Relaxed point defects in CsTeTaO6 (Imma)

Each is one defect in a periodic cell, named by the atoms that it adds and removes. Nearby atoms may have rearranged, and its site needn't be the most stable one. Unless it was free, the lattice is the bulk crystal's, which may come from another functional.

One O vacancy (Cs8O47Ta8Te8), relaxed in r2SCAN:
71
Lattice="-7.3602 -7.2401 0 0 -14.4802 0 -14.7203 -14.4802 10.3272" pbc="T T T"
Te -7.343 -14.491 0.019
Te -7.372 -10.865 0.016
Te -7.298 -7.18 0.086
O -7.314 -16.313 0.728
O -7.387 -9.115 0.758
O -8.984 -21.282 1.157
O -5.993 -18.634 1.192
Cs -3.687 -16.28 1.239
O -8.799 -11.345 1.217
Cs -3.653 -9.139 1.224
O -8.706 -18.481 1.289
O -8.738 -14.127 1.277
O -6.023 -14.1 1.325
O -6.039 -11.299 1.303
O -3.745 -12.611 1.942
O -3.784 -5.573 1.88
Ta -9.252 -19.961 2.502
Ta -9.227 -12.705 2.551
Ta -5.552 -12.666 2.625
Ta -5.481 -19.751 2.715
O -7.332 -20.145 3.017
O -7.434 -12.672 3.248
O -9.789 -11.275 3.834
O -12.479 -25.654 3.949
O -12.408 -21.313 3.934
O -9.685 -21.32 3.891
O -12.426 -18.522 3.945
O -9.668 -18.523 3.89
Cs -7.445 -16.192 3.938
O -9.723 -14.079 3.885
O -12.451 -14.049 3.89
Cs -7.389 -9.082 3.981
O -11.042 -16.289 4.416
O -11.026 -23.525 4.465
Te -11.02 -21.706 5.182
Te -11.011 -18.098 5.163
Te -11.067 -14.491 5.154
Te -10.995 -10.828 5.223
O -10.991 -19.906 5.903
O -11.09 -12.657 5.852
Cs -14.716 -27.163 6.425
O -9.639 -22.134 6.423
O -12.342 -17.695 6.443
O -9.619 -17.654 6.394
O -12.419 -14.889 6.397
O -9.676 -14.846 6.406
O -9.602 -10.472 6.422
O -12.379 -24.929 6.452
O -12.372 -22.107 6.452
Cs -14.653 -19.881 6.481
O -14.683 -23.492 7.103
O -14.686 -16.325 7.08
Ta -16.539 -23.492 7.722
Ta -12.848 -23.507 7.778
Ta -16.492 -16.254 7.784
Ta -12.86 -16.283 7.793
O -18.358 -30.761 8.395
O -18.363 -23.508 8.387
Cs -18.359 -19.877 9.01
O -16.071 -17.727 9.041
O -13.288 -14.857 9.005
O -15.958 -29.398 9.076
Cs -18.338 -27.165 9.076
O -16.119 -24.851 9.085
O -13.344 -24.908 9.071
O -16.049 -22.091 9.057
O -13.309 -22.116 9.105
O -13.336 -17.698 9.094
O -14.844 -27.076 9.502
O -14.693 -19.92 9.637
Te -14.743 -25.349 10.291
